Relaxed structures from a DFT study of gaseous HNiPr2; name: diisopropylamine

They can include metastable forms and fragments. An ion may have rearranged or come apart. Learned potentials proposed many of the starting structures.

The neutral form of the molecule with SMILES CC(C)NC(C)C (6 C, 15 H and 1 N atoms, singlet), relaxed in ωB97X-D3(BJ):
22
pbc="F F F"
C 2.078 -1.19 0.966
C 1.144 -0.066 0.523
C 1.857 0.897 -0.425
N -0.018 -0.671 -0.132
C -1.104 0.216 -0.559
C -2.195 -0.643 -1.194
C -1.677 1.101 0.555
H 1.564 -1.887 1.648
H 2.426 -1.764 0.092
H 2.955 -0.788 1.496
H 0.852 0.505 1.43
H 2.122 0.378 -1.361
H 1.231 1.766 -0.68
H 2.78 1.278 0.039
H -0.402 -1.39 0.473
H -0.695 0.872 -1.345
H -3.008 -0.02 -1.599
H -1.78 -1.256 -2.008
H -2.638 -1.324 -0.446
H -0.917 1.776 0.977
H -2.074 0.481 1.377
H -2.501 1.727 0.175

The cation of the molecule with SMILES CC(C)NC(C)C (6 C, 15 H and 1 N atoms, charge +1, doublet), relaxed in ωB97X-D3(BJ):
22
pbc="F F F"
C 2.183 -0.177 1.189
C 1.187 0.507 0.258
C 1.808 0.905 -1.103
N 0.074 -0.374 -0.019
C -1.296 0.052 -0.202
C -1.97 -0.794 -1.279
C -1.997 -0.052 1.172
H 1.719 -0.447 2.149
H 2.605 -1.083 0.723
H 3.016 0.511 1.393
H 0.753 1.408 0.722
H 2.231 0.027 -1.613
H 1.07 1.388 -1.759
H 2.62 1.619 -0.905
H 0.27 -1.375 -0.092
H -1.249 1.113 -0.495
H -3.006 -0.451 -1.408
H -1.455 -0.701 -2.246
H -2.004 -1.856 -0.987
H -1.491 0.559 1.933
H -2.042 -1.098 1.513
H -3.025 0.32 1.054

The neutral form of the molecule with SMILES C[CH]NC(C)C (5 C, 12 H and 1 N atoms, doublet), relaxed in ωB97X-D3(BJ):
18
pbc="F F F"
C 2.657 -0.656 -0.735
C 1.431 -0.635 0.12
N 0.476 0.347 -0.138
C -0.809 0.287 0.558
C -1.651 -0.919 0.133
C -1.554 1.604 0.353
H 3.297 0.239 -0.591
H 2.399 -0.692 -1.809
H 3.273 -1.541 -0.515
H 1.501 -0.932 1.172
H 0.379 0.575 -1.12
H -0.568 0.184 1.631
H -1.079 -1.851 0.26
H -1.935 -0.835 -0.93
H -2.577 -0.99 0.727
H -1.782 1.757 -0.716
H -2.509 1.603 0.9
H -0.949 2.455 0.7

The cation of the molecule with SMILES C[CH]NC(C)C (5 C, 12 H and 1 N atoms, charge +1, singlet), relaxed in ωB97X-D3(BJ):
18
pbc="F F F"
C 2.551 -0.272 -1.258
C 1.526 -0.348 -0.195
N 0.313 0.028 -0.34
C -0.763 -0.022 0.689
C -1.868 -0.946 0.188
C -1.234 1.402 0.966
H 3.394 0.34 -0.896
H 2.163 0.145 -2.197
H 2.955 -1.283 -1.435
H 1.795 -0.75 0.791
H 0.033 0.405 -1.245
H -0.287 -0.448 1.586
H -1.493 -1.962 -0.003
H -2.327 -0.554 -0.734
H -2.658 -1.01 0.95
H -1.675 1.857 0.065
H -2.012 1.38 1.743
H -0.411 2.039 1.323

The anion of the molecule with SMILES C[CH]NC(C)C (5 C, 12 H and 1 N atoms, charge -1, singlet), relaxed in ωB97X-D3(BJ):
18
pbc="F F F"
C 2.726 -0.767 0.02
C 1.586 0.22 -0.186
N 0.318 -0.48 0.103
C -0.883 0.126 -0.442
C -1.155 1.545 0.084
C -2.093 -0.784 -0.2
H 2.735 -1.291 1.022
H 2.711 -1.579 -0.733
H 3.707 -0.26 -0.07
H 1.734 1.053 0.55
H 0.162 -0.635 1.108
H -0.705 0.209 -1.529
H -0.27 2.171 -0.111
H -1.335 1.524 1.176
H -2.035 2.008 -0.402
H -3.013 -0.369 -0.651
H -1.908 -1.784 -0.624
H -2.28 -0.907 0.883

The neutral form of the molecule with SMILES C[C](C)NC(C)C (6 C, 14 H and 1 N atoms, doublet), relaxed in ωB97X-D3(BJ):
21
pbc="F F F"
C 2.44 -0.989 0.145
C 1.218 -0.276 -0.347
C 1.368 0.739 -1.44
N 0.248 -0.027 0.637
C -1.095 0.421 0.268
C -1.837 -0.599 -0.602
C -1.871 0.75 1.541
H 3.042 -1.368 -0.696
H 2.178 -1.851 0.783
H 3.098 -0.328 0.75
H 1.7 1.724 -1.05
H 0.432 0.912 -1.997
H 2.123 0.403 -2.167
H 0.216 -0.756 1.339
H -0.976 1.354 -0.308
H -2.007 -1.531 -0.038
H -2.817 -0.211 -0.925
H -1.247 -0.85 -1.497
H -1.341 1.507 2.138
H -2.876 1.129 1.302
H -1.994 -0.153 2.164

The cation of the molecule with SMILES C[C](C)NC(C)C (6 C, 14 H and 1 N atoms, charge +1, singlet), relaxed in ωB97X-D3(BJ):
21
pbc="F F F"
C 1.855 0.013 -0.978
C 1.092 -0.722 0.075
C 1.698 -1.927 0.708
N -0.073 -0.325 0.457
C -0.86 0.837 -0.038
C -1.825 0.361 -1.121
C -1.558 1.475 1.157
H 2.262 0.942 -0.542
H 1.217 0.288 -1.829
H 2.698 -0.592 -1.334
H 1.861 -2.692 -0.068
H 1.081 -2.347 1.514
H 2.692 -1.663 1.104
H -0.535 -0.873 1.178
H -0.134 1.546 -0.459
H -2.54 -0.372 -0.716
H -2.399 1.218 -1.501
H -1.295 -0.099 -1.969
H -0.837 1.803 1.922
H -2.124 2.356 0.823
H -2.275 0.775 1.617

The anion of the molecule with SMILES C[C](C)NC(C)C (6 C, 14 H and 1 N atoms, charge -1, singlet), relaxed in ωB97X-D3(BJ):
21
pbc="F F F"
C 1.905 -0.038 -1.118
C 1.104 -0.715 -0.021
C 2.023 -1.036 1.136
N 0.083 0.218 0.481
C -1.141 0.308 -0.302
C -1.992 -0.94 -0.068
C -1.91 1.576 0.072
H 2.398 0.923 -0.756
H 1.287 0.248 -1.99
H 2.719 -0.681 -1.502
H 1.478 -1.499 1.979
H 2.838 -1.725 0.842
H 2.533 -0.112 1.559
H 0.479 1.169 0.568
H -0.924 0.357 -1.394
H -2.868 -0.97 -0.742
H -1.353 -1.82 -0.244
H -2.343 -0.968 0.979
H -2.141 1.574 1.152
H -1.314 2.48 -0.144
H -2.86 1.651 -0.488

The neutral form of the molecule with SMILES [CH2]C(C)NC(C)C (6 C, 14 H and 1 N atoms, doublet), relaxed in ωB97X-D3(BJ):
21
pbc="F F F"
C 1.58 0.617 -1.401
C 1.162 -0.458 -0.449
C 2.379 -1.068 0.267
N 0.257 0.087 0.562
C -1.053 0.545 0.086
C -1.75 1.287 1.224
C -1.942 -0.573 -0.472
H 1.954 0.363 -2.397
H 1.708 1.639 -1.03
H 0.692 -1.275 -1.038
H 3.091 -1.489 -0.459
H 2.893 -0.299 0.862
H 2.063 -1.88 0.944
H 0.126 -0.593 1.304
H -0.851 1.265 -0.726
H -1.121 2.112 1.59
H -2.719 1.696 0.899
H -1.942 0.605 2.071
H -2.158 -1.322 0.309
H -1.466 -1.091 -1.319
H -2.904 -0.17 -0.828

The anion of the molecule with SMILES [CH2]C(C)NC(C)C (6 C, 14 H and 1 N atoms, charge -1, singlet), relaxed in ωB97X-D3(BJ):
21
pbc="F F F"
C 1.136 -0.005 -1.857
C 1.255 -0.203 -0.358
C 2.592 0.319 0.175
N 0.187 0.511 0.419
C -1.169 0.061 0.103
C -2.17 1.065 0.677
C -1.432 -1.337 0.667
H 0.363 -0.666 -2.306
H 2.097 -0.238 -2.36
H 1.184 -1.26 -0.004
H 2.715 1.379 -0.113
H 2.644 0.241 1.275
H 3.431 -0.244 -0.267
H 0.247 1.456 0.036
H -1.315 0.026 -0.996
H -3.209 0.769 0.452
H -2.002 2.067 0.249
H -2.054 1.138 1.773
H -0.76 -2.081 0.215
H -2.472 -1.649 0.462
H -1.269 -1.346 1.759
